Relaxed point defects in Be2Ge2GaN5 (Cmc21)

Each is one defect in a periodic cell, named by the atoms that it adds and removes. Nearby atoms may have rearranged, and its site needn't be the most stable one. Unless it was free, the lattice is the bulk crystal's, which may come from another functional.

B in place of one Ge atom (BBe24Ga12Ge23N60, charge -1), loosely relaxed in r2SCAN:
120
Lattice="0 0 -9.8104 -9.0658 0 -4.9052 -1.511 13.0181 -4.9052" pbc="T T T"
N -9.071 12.236 -17.851
Be -9.03 8.727 -17.255
Ge -7.556 11.288 -17.274
N -9.069 8.755 -15.433
N -6.041 8.755 -15.434
N -7.556 11.376 -15.35
N -9.061 3.442 -15.282
N -7.555 5.912 -15.255
N -4.532 11.391 -15.287
Ge -9.055 1.64 -14.724
Be -7.553 4.312 -14.73
Ga -9.068 6.9 -14.688
Ga -6.042 6.9 -14.69
Ge -7.556 9.619 -14.726
Ge -4.516 9.606 -14.711
Be -9.048 12.172 -14.742
Be -6.062 12.173 -14.741
Be -3.019 12.182 -14.732
N -7.552 4.269 -12.951
N -4.532 4.277 -12.947
N -7.556 9.551 -12.867
N -9.039 12.212 -12.929
N -6.069 12.212 -12.929
N -3.026 12.235 -12.941
N -9.065 1.618 -12.833
N -6.044 1.623 -12.83
N -9.059 7.125 -12.797
N -6.048 7.125 -12.798
N -3.022 7.11 -12.805
N -4.545 9.558 -12.83
N -1.515 9.565 -12.835
Be -7.549 0.804 -12.275
Be -4.538 0.805 -12.276
Ge -9.064 3.401 -12.255
Ge -6.042 3.405 -12.252
Ge -3.021 3.407 -12.254
Be -3.03 8.715 -12.28
Ge -4.541 11.351 -12.273
Ge -1.511 11.352 -12.276
Ga -7.553 6.142 -12.231
Ga -4.537 6.155 -12.229
Ga -1.503 6.15 -12.24
Be -9.007 8.733 -12.237
Be -6.107 8.73 -12.237
Ge -7.555 11.291 -12.19
N -7.553 0.776 -10.483
N -4.533 0.776 -10.484
N -1.511 0.78 -10.488
N -3.069 8.757 -10.495
N -9.063 3.45 -10.38
N -6.046 3.453 -10.378
N -3.028 3.459 -10.378
N -7.555 5.909 -10.355
N -1.517 5.915 -10.351
N -8.873 8.865 -10.436
N -6.235 8.861 -10.437
N -4.533 11.396 -10.385
N -1.514 11.39 -10.382
N -4.567 5.942 -10.345
N -7.556 11.188 -10.304
Ge -9.067 1.653 -9.818
Ge -6.043 1.657 -9.817
Ge -3.023 1.659 -9.818
Be -7.555 4.322 -9.823
Be -4.551 4.334 -9.823
Be -1.512 4.315 -9.823
Ga -3.038 6.894 -9.784
Ga -9.021 6.972 -9.8
Ga -6.089 6.972 -9.797
B -7.556 9.633 -9.809
Ge -4.633 9.615 -9.808
Ge -1.531 9.605 -9.806
Be -9.039 12.129 -9.819
Be -6.071 12.128 -9.819
Be -3.028 12.181 -9.827
N -7.556 9.56 -8.162
N -7.553 4.268 -8.042
N -4.532 4.274 -8.042
N -1.509 4.272 -8.041
N -6.039 12.236 -8.04
N -3.019 12.234 -8.036
N -9.061 1.616 -7.927
N -6.043 1.623 -7.927
N -3.027 1.621 -7.927
N -9.063 7.108 -7.905
N -6.045 7.108 -7.903
N -3.017 7.111 -7.899
N -4.53 9.564 -7.93
N -1.497 9.558 -7.924
Be -7.54 0.797 -7.372
Be -4.546 0.799 -7.372
Be -1.514 0.813 -7.373
Be -6.079 8.728 -7.446
Be -3.014 8.714 -7.374
Ge -4.535 11.351 -7.371
Ge -1.504 11.353 -7.369
Ge -9.063 3.401 -7.347
Ge -6.042 3.405 -7.346
Ge -3.023 3.405 -7.345
Ga -7.554 6.146 -7.334
Ga -4.537 6.153 -7.334
Ga -1.503 6.152 -7.324
N -7.54 0.752 -5.581
N -4.545 0.754 -5.581
N -1.513 0.778 -5.583
N -2.975 8.757 -5.589
N -6.041 3.448 -5.47
N -3.022 3.45 -5.471
N -1.512 11.398 -5.481
N -4.525 5.917 -5.446
N -1.477 5.938 -5.441
Ge -6.043 1.648 -4.91
Ge -3.032 1.644 -4.914
Be -4.53 4.317 -4.918
Be -1.491 4.329 -4.917
Ga -3.004 6.895 -4.88
Ge -1.415 9.616 -4.902
N -1.507 4.27 -3.137
N -3.024 1.623 -3.023
Be -1.51 0.814 -2.467

B in place of one Ge atom (BBe24Ga12Ge23N60, charge +1), loosely relaxed in r2SCAN:
120
Lattice="0 0 -9.8104 -9.0658 0 -4.9052 -1.511 13.0181 -4.9052" pbc="T T T"
N -9.074 12.208 -17.867
Be -9.068 8.698 -17.167
Ge -7.548 11.355 -17.156
N -9.068 8.729 -15.387
N -6.052 8.745 -15.393
N -7.576 5.836 -15.267
N -7.56 11.396 -15.271
N -4.518 11.412 -15.274
Be -7.399 4.243 -14.726
Ga -9.062 6.851 -14.674
Ga -6.058 6.859 -14.694
Ge -7.561 9.607 -14.691
Ge -4.541 9.621 -14.694
Be -9.072 12.21 -14.736
Be -6.033 12.205 -14.719
Be -2.98 12.242 -14.706
B -9.203 1.576 -14.624
N -9.113 1.597 -13.049
N -7.535 4.258 -12.981
N -4.512 4.273 -12.942
N -6.054 12.24 -12.928
N -3.033 12.22 -12.934
N -9.075 12.276 -12.9
N -6.051 1.628 -12.844
N -9.066 7.105 -12.799
N -6.054 7.105 -12.81
N -3.013 7.105 -12.791
N -7.568 9.574 -12.815
N -4.542 9.561 -12.821
N -1.515 9.558 -12.815
Be -7.586 0.827 -12.365
Ge -9.066 3.349 -12.38
Be -4.525 0.822 -12.27
Ge -3.009 3.396 -12.253
Be -9.068 8.708 -12.268
Be -6.051 8.708 -12.277
Be -3.028 8.708 -12.269
Ge -1.535 11.349 -12.252
Ge -7.569 11.371 -12.268
Ge -4.547 11.354 -12.261
Ge -6.033 3.41 -12.248
Ga -7.559 6.121 -12.236
Ga -4.535 6.145 -12.235
Ga -1.503 6.119 -12.238
N -7.553 0.777 -10.549
N -4.497 0.791 -10.482
N -9.065 3.432 -10.482
N -9.071 8.739 -10.485
N -6.05 8.752 -10.492
N -3.028 8.767 -10.49
N -1.354 0.883 -10.394
N -6.04 3.454 -10.381
N -3.031 3.456 -10.377
N -7.555 5.897 -10.355
N -7.6 11.411 -10.363
N -4.558 11.404 -10.368
N -1.512 11.394 -10.367
N -4.532 5.916 -10.349
N -1.529 5.901 -10.348
Ge -9.082 1.649 -9.908
Be -7.561 4.29 -9.862
Ge -6.038 1.654 -9.841
Ge -2.96 1.656 -9.803
Be -4.566 4.314 -9.823
Ga -9.062 6.867 -9.773
Ga -6.053 6.876 -9.775
Ga -3.043 6.928 -9.78
Ge -7.558 9.594 -9.784
Ge -4.544 9.625 -9.785
Ge -1.508 9.609 -9.785
Be -6.07 12.21 -9.805
Be -3.034 12.199 -9.818
Be -1.899 4.48 -9.696
Be -9.095 11.908 -9.706
N -7.552 4.245 -8.06
N -4.512 4.282 -8.051
N -1.538 4.277 -8.067
N -9.089 1.586 -8.046
N -6.05 12.239 -8.024
N -3.024 12.243 -8.011
N -6.065 1.631 -7.941
N -3.046 1.622 -7.919
N -9.065 7.101 -7.889
N -6.052 7.103 -7.892
N -3.013 7.119 -7.896
N -7.561 9.563 -7.912
N -4.539 9.567 -7.913
N -1.51 9.571 -7.911
Be -4.557 0.826 -7.373
Be -1.524 0.816 -7.424
Be -7.624 0.903 -7.448
Ge -9.012 3.296 -7.381
Ge -6.017 3.418 -7.367
Be -6.048 8.704 -7.36
Be -3.025 8.717 -7.363
Ge -4.535 11.362 -7.352
Ge -1.513 11.365 -7.359
Ge -3.027 3.391 -7.321
Ga -7.561 6.11 -7.337
Ga -1.507 6.146 -7.304
Ga -4.528 6.15 -7.325
N -4.595 0.792 -5.574
N -1.537 0.764 -5.624
N -7.844 1.434 -5.648
N -3.03 8.752 -5.585
N -8.555 2.828 -5.544
N -2.992 3.448 -5.453
N -5.923 3.512 -5.491
N -1.492 11.391 -5.46
N -4.523 5.923 -5.446
N -1.512 5.895 -5.426
Ge -3.033 1.646 -4.91
Ge -6.066 1.758 -4.904
Be -4.481 4.328 -4.918
Be -1.475 4.283 -4.942
Ga -3.022 6.885 -4.864
Ge -1.525 9.588 -4.877
N -1.456 4.231 -3.088
N -3.014 1.614 -3.011
Be -1.469 0.831 -2.437
